Relaxed structures from a DFT study of Sn on W's site at the 1/2⟨111⟩ screw dislocation in W (Im-3m)

They can include metastable forms and reference structures, such as a clean host or a free molecule. Learned potentials proposed many of the starting structures, and made any amorphous part.

The defect in the dipole's cell (SnW692), relaxed in PBEsol with the first 510 atoms held:
693
Lattice="27.0911 -24.573 1.3645 27.0911 24.573 -1.3645 0 0 8.1959" pbc="T T T"
W 27.739 21.22 -1.048
W 14.846 12.286 -0.56
W 38.057 12.286 -0.622
W 18.725 10.058 -0.394
W 18.725 14.513 -0.394
W 34.188 14.516 -0.444
W 18.73 5.598 -0.292
W 22.596 7.825 -0.271
W 30.321 7.82 -0.297
W 26.46 10.053 -0.285
W 22.595 12.285 -0.315
W 30.324 12.285 -0.341
W 26.46 14.517 -0.285
W 22.596 16.746 -0.27
W 30.321 16.75 -0.297
W 26.457 5.587 -0.202
W 26.457 18.983 -0.201
W 30.312 21.222 -0.164
W 18.73 1.13 -0.056
W 9.648 3.382 -0.082
W 22.593 3.359 -0.137
W 26.447 1.117 -0.048
W 26.448 23.455 -0.047
W 9.663 7.834 0.073
W 18.719 -3.354 0.215
W 14.889 -1.138 0.218
W 13.558 5.616 0.33
W 13.552 10.061 0.293
W 4.501 -1.111 0.377
W 50.966 -1.122 0.412
W 36.767 14.515 0.355
W 14.84 -5.6 0.491
W 8.349 1.134 0.536
W 17.436 7.83 0.506
W 17.432 12.285 0.46
W 32.9 12.285 0.502
W 32.897 16.749 0.546
W 38.052 -10.062 0.614
W 4.494 3.365 0.618
W 21.306 10.056 0.584
W 29.036 10.053 0.603
W 25.172 12.285 0.616
W 21.306 14.514 0.584
W 29.035 14.518 0.603
W 13.577 1.143 0.677
W 17.444 3.369 0.681
W 21.307 5.595 0.679
W 29.031 5.586 0.688
W 25.172 7.822 0.658
W 25.172 16.748 0.659
W 21.307 18.976 0.68
W 29.031 18.985 0.689
W 10.966 -7.831 0.756
W 10.956 -3.378 0.835
W 25.167 3.355 0.781
W 25.166 21.217 0.783
W 21.302 1.125 0.865
W 8.365 5.604 0.854
W 7.092 -5.594 1.009
W 29.011 -3.359 1.044
W 17.446 -1.116 1.026
W 25.157 -1.118 0.955
W 25.147 -18.984 1.107
W 25.147 -5.588 1.108
W 21.292 -3.351 1.072
W 12.257 3.415 1.137
W 12.257 7.837 1.137
W 32.874 -18.973 1.198
W 21.283 -16.751 1.203
W 29.008 -16.746 1.177
W 25.144 -14.517 1.191
W 21.28 -12.286 1.248
W 29.009 -12.286 1.222
W 25.144 -10.054 1.192
W 21.283 -7.821 1.204
W 29.009 -7.825 1.177
W 49.684 -3.36 1.23
W 7.067 -1.116 1.246
W 32.879 -14.514 1.3
W 32.879 -10.059 1.301
W 17.422 -5.593 1.263
W 16.141 10.059 1.327
W 35.477 12.286 1.317
W 16.141 14.512 1.328
W 17.416 -10.056 1.35
W 13.556 -3.378 1.437
W 3.211 1.126 1.408
W 16.149 5.603 1.419
W 35.476 16.746 1.351
W 13.547 -12.287 1.528
W 36.758 -12.287 1.467
W 13.547 -7.831 1.515
W 20.017 7.828 1.501
W 23.884 10.054 1.53
W 31.611 10.053 1.461
W 20.015 12.285 1.454
W 27.748 12.285 1.518
W 23.884 14.516 1.531
W 31.611 14.518 1.461
W 20.017 16.743 1.502
W 10.935 1.141 1.594
W 7.069 3.37 1.591
W 23.882 5.591 1.617
W 27.747 7.82 1.56
W 27.747 16.75 1.561
W 23.882 18.98 1.618
W 31.605 18.983 1.552
W 40.643 -10.062 1.658
W 16.163 1.133 1.737
W 20.019 3.365 1.655
W 27.739 3.351 1.683
W 27.739 21.22 1.684
W 9.673 -5.6 1.781
W 23.876 1.121 1.778
W 27.728 -23.452 1.859
W 20.012 -1.111 1.896
W 27.729 -1.121 1.861
W 10.956 5.617 1.943
W 23.865 -21.221 1.955
W 27.721 -18.98 2.021
W 27.722 -5.591 2.021
W 23.865 -3.352 1.955
W 23.857 -16.751 2.078
W 31.587 -16.744 2.137
W 27.72 -14.516 2.108
W 23.856 -12.286 2.12
W 27.72 -10.055 2.108
W 23.857 -7.821 2.079
W 31.587 -7.828 2.138
W 19.999 -5.588 2.088
W 5.793 -3.355 2.058
W 16.145 -3.365 2.138
W 9.624 -1.138 2.056
W 38.057 12.286 2.11
W 19.993 -14.518 2.177
W 31.589 -12.286 2.185
W 19.993 -10.054 2.177
W 1.929 -1.114 2.218
W 14.85 7.834 2.201
W 14.846 12.286 2.172
W 35.463 -14.513 2.311
W 16.127 -12.286 2.321
W 35.463 -10.06 2.311
W 16.128 -7.826 2.288
W 5.783 1.13 2.329
W 52.247 1.117 2.321
W 18.725 10.058 2.338
W 18.725 14.513 2.338
W 34.188 14.516 2.288
W 14.865 3.382 2.354
W 18.73 5.598 2.44
W 30.321 7.82 2.435
W 26.46 10.053 2.447
W 22.595 12.285 2.417
W 30.324 12.285 2.391
W 26.46 14.517 2.447
W 30.321 16.75 2.435
W 39.348 -12.287 2.501
W 12.256 -10.059 2.502
W 12.257 -5.603 2.502
W 12.258 -1.144 2.499
W 26.457 5.587 2.53
W 22.596 7.825 2.461
W 22.596 16.746 2.462
W 26.457 18.983 2.531
W 9.648 3.382 2.65
W 22.593 3.359 2.595
W 30.312 21.222 2.568
W 18.73 1.13 2.676
W 26.447 1.117 2.684
W 26.448 23.455 2.685
W 22.584 -1.114 2.787
W 9.663 7.834 2.805
W 26.437 -21.217 2.856
W 8.368 -3.366 2.867
W 18.719 -3.354 2.947
W 26.438 -3.355 2.857
W 22.573 -18.986 2.95
W 30.297 -18.976 2.959
W 26.432 -16.749 2.979
W 22.568 -14.518 3.035
W 26.432 -12.285 3.023
W 22.568 -10.053 3.035
W 26.432 -7.823 2.98
W 22.573 -5.587 2.95
W 30.297 -5.596 2.959
W 14.889 -1.138 2.95
W 13.552 10.061 3.025
W 34.168 -16.743 3.132
W 30.298 -14.515 3.054
W 18.704 -12.286 3.137
W 30.298 -10.057 3.055
W 18.707 -7.823 3.093
W 4.501 -1.111 3.109
W 50.966 -1.122 3.144
W 13.558 5.616 3.062
W 36.767 14.515 3.087
W 34.172 -12.286 3.178
W 14.84 -5.6 3.223
W 17.436 7.83 3.238
W 17.432 12.285 3.192
W 32.9 12.285 3.234
W 38.052 -14.512 3.345
W 14.837 -10.058 3.283
W 38.052 -10.062 3.346
W 8.349 1.134 3.268
W 21.306 10.056 3.316
W 29.036 10.053 3.335
W 25.172 12.285 3.348
W 21.306 14.514 3.316
W 29.035 14.518 3.335
W 32.897 16.749 3.278
W 13.577 1.143 3.409
W 4.494 3.365 3.35
W 17.444 3.369 3.413
W 21.307 5.595 3.411
W 29.031 5.586 3.42
W 25.172 7.822 3.39
W 25.172 16.748 3.391
W 21.307 18.976 3.412
W 29.031 18.985 3.421
W 10.966 -7.831 3.488
W 25.167 3.355 3.513
W 25.166 21.217 3.515
W 10.956 -3.378 3.567
W 21.302 1.125 3.597
W 8.365 5.604 3.586
W 7.092 -5.594 3.741
W 25.157 -1.118 3.687
W 29.011 -21.213 3.774
W 25.147 -18.984 3.839
W 25.147 -5.588 3.84
W 21.292 -3.351 3.804
W 29.011 -3.359 3.776
W 17.446 -1.116 3.758
W 32.874 -18.973 3.93
W 21.283 -16.751 3.935
W 29.008 -16.746 3.909
W 25.144 -14.517 3.923
W 25.144 -10.054 3.924
W 21.283 -7.821 3.936
W 29.009 -7.825 3.909
W 12.257 3.415 3.869
W 12.257 7.837 3.869
W 32.879 -14.514 4.032
W 21.28 -12.286 3.98
W 29.009 -12.286 3.954
W 32.879 -10.059 4.033
W 17.422 -5.593 3.995
W 49.684 -3.36 3.962
W 7.067 -1.116 3.978
W 35.477 12.286 4.049
W 17.416 -10.056 4.082
W 3.211 1.126 4.14
W 16.141 10.059 4.059
W 16.141 14.512 4.06
W 35.476 16.746 4.083
W 36.758 -12.287 4.199
W 13.547 -7.831 4.247
W 13.556 -3.378 4.169
W 16.149 5.603 4.151
W 20.017 7.828 4.233
W 31.611 10.053 4.193
W 20.015 12.285 4.186
W 31.611 14.518 4.193
W 20.017 16.743 4.234
W 13.547 -12.287 4.26
W 10.935 1.141 4.326
W 7.069 3.37 4.323
W 23.882 5.591 4.349
W 27.747 7.82 4.292
W 23.884 10.054 4.262
W 27.748 12.285 4.25
W 23.884 14.516 4.263
W 27.747 16.75 4.293
W 31.605 18.983 4.283
W 40.643 -10.062 4.39
W 20.019 3.365 4.387
W 27.739 3.351 4.415
W 23.882 18.98 4.35
W 27.739 21.22 4.416
W 9.673 -5.6 4.513
W 16.163 1.133 4.469
W 23.876 1.121 4.51
W 27.728 -23.452 4.591
W 20.012 -1.111 4.628
W 27.729 -1.121 4.593
W 23.865 -21.221 4.687
W 23.865 -3.352 4.687
W 10.956 5.617 4.675
W 27.721 -18.98 4.753
W 23.857 -16.751 4.81
W 27.72 -14.516 4.84
W 27.72 -10.055 4.84
W 23.857 -7.821 4.811
W 19.999 -5.588 4.82
W 27.722 -5.591 4.753
W 5.793 -3.355 4.79
W 9.624 -1.138 4.788
W 38.057 12.286 4.842
W 31.587 -16.744 4.869
W 19.993 -14.518 4.909
W 23.856 -12.286 4.852
W 31.589 -12.286 4.917
W 19.993 -10.054 4.909
W 31.587 -7.828 4.87
W 16.145 -3.365 4.87
W 14.85 7.834 4.933
W 14.846 12.286 4.904
W 35.463 -14.513 5.043
W 35.463 -10.06 5.043
W 16.128 -7.827 5.02
W 1.929 -1.114 4.95
W 34.188 14.516 5.02
W 16.127 -12.286 5.053
W 5.783 1.13 5.061
W 52.247 1.117 5.053
W 14.865 3.382 5.086
W 18.725 10.058 5.07
W 22.595 12.285 5.149
W 30.324 12.285 5.123
W 18.725 14.513 5.07
W 39.348 -12.287 5.233
W 12.256 -10.059 5.234
W 12.257 -5.603 5.234
W 12.258 -1.144 5.231
W 18.73 5.598 5.172
W 22.596 7.825 5.193
W 30.321 7.82 5.167
W 26.46 10.053 5.179
W 26.46 14.517 5.179
W 22.596 16.746 5.194
W 30.321 16.75 5.167
W 22.593 3.359 5.327
W 26.457 5.587 5.262
W 26.457 18.983 5.263
W 30.312 21.222 5.3
W 18.73 1.13 5.408
W 26.447 1.117 5.416
W 9.648 3.382 5.382
W 26.448 23.455 5.417
W 22.584 -1.114 5.519
W 9.663 7.834 5.537
W 26.437 -21.217 5.588
W 8.368 -3.366 5.599
W 26.438 -3.355 5.589
W 22.573 -18.986 5.682
W 30.297 -18.976 5.691
W 26.432 -16.749 5.711
W 26.432 -7.823 5.712
W 22.573 -5.587 5.682
W 30.297 -5.596 5.691
W 18.719 -3.354 5.679
W 14.889 -1.138 5.682
W 22.568 -14.518 5.767
W 30.298 -14.515 5.786
W 26.432 -12.285 5.755
W 22.568 -10.053 5.767
W 30.298 -10.057 5.786
W 18.707 -7.823 5.825
W 4.501 -1.111 5.841
W 13.558 5.616 5.794
W 13.552 10.061 5.757
W 36.767 14.515 5.819
W 34.168 -16.743 5.864
W 18.704 -12.286 5.869
W 34.172 -12.286 5.91
W 50.966 -1.122 5.876
W 17.432 12.285 5.924
W 14.837 -10.058 6.015
W 14.84 -5.6 5.955
W 8.349 1.134 6
W 17.436 7.83 5.97
W 21.306 10.056 6.048
W 32.9 12.285 5.966
W 21.306 14.514 6.048
W 32.897 16.749 6.01
W 38.052 -14.512 6.077
W 38.052 -10.062 6.078
W 13.577 1.143 6.141
W 4.494 3.365 6.082
W 17.444 3.369 6.145
W 21.307 5.595 6.143
W 25.172 7.822 6.122
W 29.036 10.053 6.067
W 25.172 12.285 6.08
W 29.035 14.518 6.067
W 25.172 16.748 6.123
W 21.307 18.976 6.144
W 10.966 -7.831 6.22
W 25.167 3.355 6.245
W 29.031 5.586 6.152
W 29.031 18.985 6.153
W 25.166 21.217 6.247
W 10.956 -3.378 6.299
W 21.302 1.125 6.329
W 8.365 5.604 6.318
W 25.157 -1.118 6.419
W 29.011 -21.213 6.506
W 7.092 -5.594 6.473
W 21.292 -3.351 6.536
W 29.011 -3.359 6.508
W 17.446 -1.116 6.49
W 25.147 -18.984 6.571
W 29.008 -16.746 6.641
W 29.009 -7.825 6.641
W 25.147 -5.588 6.572
W 12.257 3.415 6.601
W 12.257 7.837 6.601
W 32.874 -18.973 6.662
W 21.283 -16.751 6.667
W 25.144 -14.517 6.655
W 21.28 -12.286 6.712
W 29.009 -12.286 6.686
W 25.144 -10.054 6.655
W 21.283 -7.821 6.668
W 17.422 -5.593 6.727
W 49.684 -3.36 6.693
W 7.067 -1.116 6.71
W 32.879 -14.514 6.764
W 17.416 -10.056 6.814
W 32.879 -10.059 6.765
W 16.141 10.059 6.791
W 35.477 12.286 6.781
W 16.141 14.512 6.792
W 35.476 16.746 6.815
W 36.758 -12.287 6.931
W 13.556 -3.378 6.901
W 3.211 1.126 6.872
W 16.149 5.603 6.883
W 31.611 10.053 6.925
W 20.015 12.285 6.918
W 31.611 14.518 6.926
W 13.547 -12.287 6.992
W 13.547 -7.831 6.979
W 20.017 7.828 6.965
W 27.747 7.82 7.024
W 23.884 10.054 6.994
W 27.748 12.285 6.982
W 23.884 14.516 6.995
W 20.017 16.743 6.966
W 27.747 16.75 7.025
W 31.605 18.983 7.016
W 40.643 -10.062 7.122
W 10.935 1.141 7.058
W 7.069 3.37 7.055
W 20.019 3.365 7.119
W 27.739 3.351 7.147
W 23.882 5.591 7.081
W 23.882 18.98 7.082
W 9.673 -5.6 7.245
W 16.163 1.133 7.201
W 23.876 1.121 7.242
W 27.728 -23.452 7.323
W 27.729 -1.121 7.325
W 23.865 -21.221 7.419
W 23.865 -3.352 7.419
W 20.012 -1.111 7.36
W 10.956 5.617 7.407
W 27.721 -18.98 7.485
W 23.857 -16.751 7.542
W 23.857 -7.821 7.543
W 27.722 -5.591 7.485
W 5.793 -3.355 7.522
W 9.624 -1.138 7.52
W 31.587 -16.744 7.601
W 19.993 -14.518 7.641
W 27.72 -14.516 7.572
W 23.856 -12.286 7.584
W 31.589 -12.286 7.649
W 19.993 -10.054 7.641
W 27.72 -10.055 7.572
W 31.587 -7.828 7.602
W 19.999 -5.588 7.552
W 16.145 -3.365 7.602
W 1.929 -1.114 7.682
W 14.85 7.834 7.665
W 35.463 -14.513 7.775
W 16.127 -12.286 7.785
W 35.463 -10.06 7.775
W 16.128 -7.827 7.752
W 5.783 1.13 7.793
W 52.247 1.117 7.785
W 14.865 3.382 7.819
W 39.348 -12.287 7.966
W 12.256 -10.059 7.966
W 12.257 -5.603 7.966
W 12.258 -1.144 7.963
W 26.437 -21.217 8.32
W 8.368 -3.366 8.331
W 26.438 -3.355 8.321
W 22.584 -1.114 8.251
W 22.573 -18.986 8.414
W 30.297 -18.976 8.423
W 26.432 -16.749 8.443
W 26.432 -7.823 8.444
W 22.573 -5.587 8.414
W 30.297 -5.596 8.423
W 22.568 -14.518 8.499
W 30.298 -14.515 8.518
W 26.432 -12.285 8.487
W 22.568 -10.053 8.499
W 30.298 -10.057 8.519
W 34.168 -16.743 8.596
W 18.704 -12.286 8.601
W 34.172 -12.286 8.642
W 18.707 -7.823 8.557
W 14.837 -10.058 8.748
W 38.052 -14.512 8.809
W 29.011 -21.213 9.238
W 34.188 10.055 -0.441
W 30.308 3.351 -0.159
W 44.519 5.595 -0.116
W 40.696 3.387 0.023
W 40.638 7.827 0.148
W 34.157 -3.373 0.237
W 38.017 -1.142 0.246
W 47.112 -3.368 0.284
W 43.268 -1.141 0.342
W 36.763 5.596 0.427
W 36.768 10.056 0.358
W 47.11 1.109 0.522
W 38.046 -5.615 0.579
W 32.897 7.822 0.551
W 32.874 3.353 0.706
W 43.266 3.371 0.74
W 47.093 5.59 0.717
W 41.94 -7.834 0.833
W 36.655 1.134 0.755
W 29.017 1.113 0.857
W 43.219 7.825 0.916
W 41.958 -3.377 0.988
W 32.869 -1.134 0.978
W 45.821 -5.602 1.071
Sn 39.348 1.158 1.135
W 39.348 5.601 1.136
W 39.348 10.058 1.137
W 32.874 -5.6 1.203
W 17.416 -14.516 1.349
W 36.737 -3.377 1.287
W 45.826 -1.134 1.296
W 36.755 -7.834 1.44
W 49.678 1.113 1.417
W 35.477 7.825 1.358
W 42.039 1.134 1.517
W 35.429 3.37 1.533
W 45.821 3.353 1.568
W 31.603 5.589 1.558
W 40.65 -5.615 1.694
W 31.585 1.11 1.753
W 41.932 5.596 1.846
W 44.526 -7.831 1.869
W 35.428 -1.141 1.934
W 41.928 10.057 1.917
W 31.583 -3.367 1.99
W 44.538 -3.373 2.039
W 40.678 -1.139 2.032
W 38.058 7.827 2.126
W 35.456 -5.603 2.226
W 48.397 -1.129 2.226
W 38 3.387 2.248
W 34.188 10.056 2.29
W 44.549 1.113 2.37
W 48.387 3.351 2.433
W 34.177 5.594 2.39
W 39.348 -7.837 2.502
W 39.35 -3.413 2.506
W 34.135 1.111 2.641
W 30.309 3.35 2.573
W 44.516 5.594 2.617
W 43.239 -5.604 2.781
W 30.299 -1.127 2.78
W 40.64 3.36 2.776
W 40.638 7.828 2.879
W 34.158 -3.372 2.967
W 47.111 -3.368 3.017
W 38.015 -1.155 3.004
W 18.707 -16.75 3.088
W 34.169 -7.831 3.136
W 43.26 -1.14 3.078
W 36.767 10.058 3.089
W 36.754 5.607 3.164
W 38.046 -5.613 3.309
W 47.112 1.109 3.253
W 32.897 7.824 3.283
W 32.875 3.353 3.441
W 47.092 5.589 3.449
W 36.674 1.123 3.492
W 43.245 3.366 3.479
W 41.941 -7.835 3.565
W 29.017 1.113 3.588
W 43.219 7.826 3.648
W 41.959 -3.381 3.714
W 32.866 -1.133 3.712
W 45.822 -5.603 3.803
W 32.874 -5.601 3.935
W 39.345 5.603 3.869
W 39.348 10.057 3.869
W 36.74 -3.377 4.023
W 45.827 -1.133 4.025
W 39.29 1.153 3.955
W 17.416 -14.517 4.08
W 49.677 1.113 4.149
W 35.475 7.829 4.092
W 36.755 -7.834 4.172
W 41.979 1.129 4.26
W 35.445 3.364 4.264
W 45.814 3.351 4.298
W 31.603 5.588 4.291
W 40.649 -5.615 4.427
W 31.586 1.109 4.488
W 44.526 -7.832 4.602
W 41.931 5.594 4.569
W 41.928 10.058 4.647
W 31.584 -3.366 4.722
W 35.427 -1.143 4.669
W 40.673 -1.149 4.742
W 44.536 -3.374 4.77
W 38.057 7.829 4.858
W 35.456 -5.604 4.957
W 48.397 -1.129 4.959
W 38.031 3.389 4.959
W 34.188 10.056 5.023
W 44.543 1.111 5.098
W 34.179 5.594 5.122
W 39.348 -7.838 5.234
W 39.348 -3.416 5.234
W 48.386 3.351 5.165
W 30.309 3.351 5.305
W 44.516 5.595 5.348
W 34.153 1.11 5.372
W 43.239 -5.605 5.513
W 30.298 -1.128 5.512
W 40.666 3.389 5.508
W 40.639 7.828 5.612
W 34.159 -3.374 5.701
W 47.111 -3.367 5.748
W 38.024 -1.152 5.732
W 18.708 -16.748 5.82
W 43.269 -1.144 5.802
W 36.768 10.058 5.823
W 34.169 -7.831 5.868
W 36.765 5.593 5.9
W 38.046 -5.615 6.042
W 47.11 1.109 5.982
W 32.896 7.823 6.015
W 36.718 1.128 6.21
W 32.882 3.351 6.173
W 43.251 3.365 6.205
W 47.092 5.59 6.18
W 41.94 -7.834 6.297
W 29.018 1.113 6.321
W 41.955 -3.376 6.448
W 32.869 -1.133 6.445
W 43.22 7.829 6.378
W 45.822 -5.602 6.535
W 39.407 1.152 6.512
W 39.35 5.603 6.599
W 39.348 10.057 6.601
W 32.874 -5.601 6.667
W 17.416 -14.516 6.812
W 36.736 -3.382 6.757
W 45.829 -1.134 6.759
W 35.477 7.825 6.822
W 36.755 -7.834 6.904
W 49.677 1.113 6.881
W 42.022 1.123 6.977
W 35.451 3.365 6.99
W 45.82 3.354 7.03
W 31.604 5.588 7.022
W 40.649 -5.613 7.161
W 31.583 1.109 7.217
W 44.526 -7.832 7.333
W 41.941 5.607 7.305
W 35.436 -1.14 7.393
W 41.929 10.058 7.381
W 31.584 -3.367 7.454
W 44.537 -3.372 7.504
W 40.682 -1.153 7.47
W 38.057 7.828 7.591
W 35.456 -5.603 7.689
W 48.396 -1.128 7.69
W 38.056 3.361 7.691
W 44.561 1.111 7.829
W 48.387 3.351 7.897
W 34.18 5.593 7.853
W 39.348 -7.837 7.966
W 39.345 -3.413 7.963
W 34.145 1.112 8.1
W 43.239 -5.603 8.244
W 30.298 -1.128 8.244
W 18.708 -16.748 8.552
W 34.169 -7.83 8.6
